Relaxed crystal structures

Cs4BiCl (P4/mmm), relaxed in r2SCAN+rVV10:
{"group": "P4/mmm", "cell": {"a": 6.238, "c": 8.439}, "sites": [["Bi", "1a", 0, 0, 0], ["Cl", "1d", 0.5, 0.5, 0.5], ["Cs", "4i", 0, 0.5, 0.2613]]}

Cs4TeCl2 (P4/mmm), relaxed in r2SCAN+rVV10:
{"group": "P4/mmm", "cell": {"a": 5.88, "c": 8.896}, "sites": [["Te", "1a", 0, 0, 0], ["Cl", "1d", 0.5, 0.5, 0.5], ["Cl", "1b", 0, 0, 0.5], ["Cs", "4i", 0, 0.5, 0.2745]]}

Cs4I3Cl (P4/mmm), relaxed in r2SCAN+rVV10:
{"group": "P4/mmm", "cell": {"a": 4.417, "c": 17.813}, "sites": [["Cl", "1a", 0, 0, 0], ["Cs", "2h", 0.5, 0.5, 0.1099], ["I", "2g", 0, 0, 0.2405], ["Cs", "2h", 0.5, 0.5, 0.3703], ["I", "1b", 0, 0, 0.5]]}

Cs2NaCl (I41/amd), relaxed in r2SCAN+rVV10:
{"group": "I4_1/amd", "origin": 1, "cell": {"a": 7.718, "c": 15.715}, "sites": [["Cl", "4a", 0, 0, 0], ["Na", "4b", 0, 0, 0.5], ["Cs", "8e", 0, 0, 0.2125]]}

Cs4I3F (I-4m2), relaxed in r2SCAN+rVV10:
{"group": "I-4m2", "cell": {"a": 4.555, "c": 33.556}, "sites": [["I", "2a", 0, 0, 0], ["Cs", "4e", 0, 0, 0.4326], ["I", "4e", 0, 0, 0.1347], ["Cs", "4e", 0, 0, 0.3], ["F", "2c", 0, 0.5, 0.25]]}

Cs4I3Cl (P4/mmm), relaxed in r2SCAN+rVV10:
{"group": "P4/mmm", "cell": {"a": 8.872, "c": 4.432}, "sites": [["Cl", "1a", 0, 0, 0], ["I", "1c", 0.5, 0.5, 0], ["I", "2f", 0, 0.5, 0], ["Cs", "4k", 0.2379, 0.2379, 0.5]]}

Cs4I3Cl (P4/mmm), relaxed in r2SCAN+rVV10:
{"group": "P4/mmm", "cell": {"a": 6.281, "c": 8.901}, "sites": [["Cl", "1a", 0, 0, 0], ["I", "1c", 0.5, 0.5, 0], ["I", "1b", 0, 0, 0.5], ["I", "1d", 0.5, 0.5, 0.5], ["Cs", "4i", 0, 0.5, 0.2404]]}
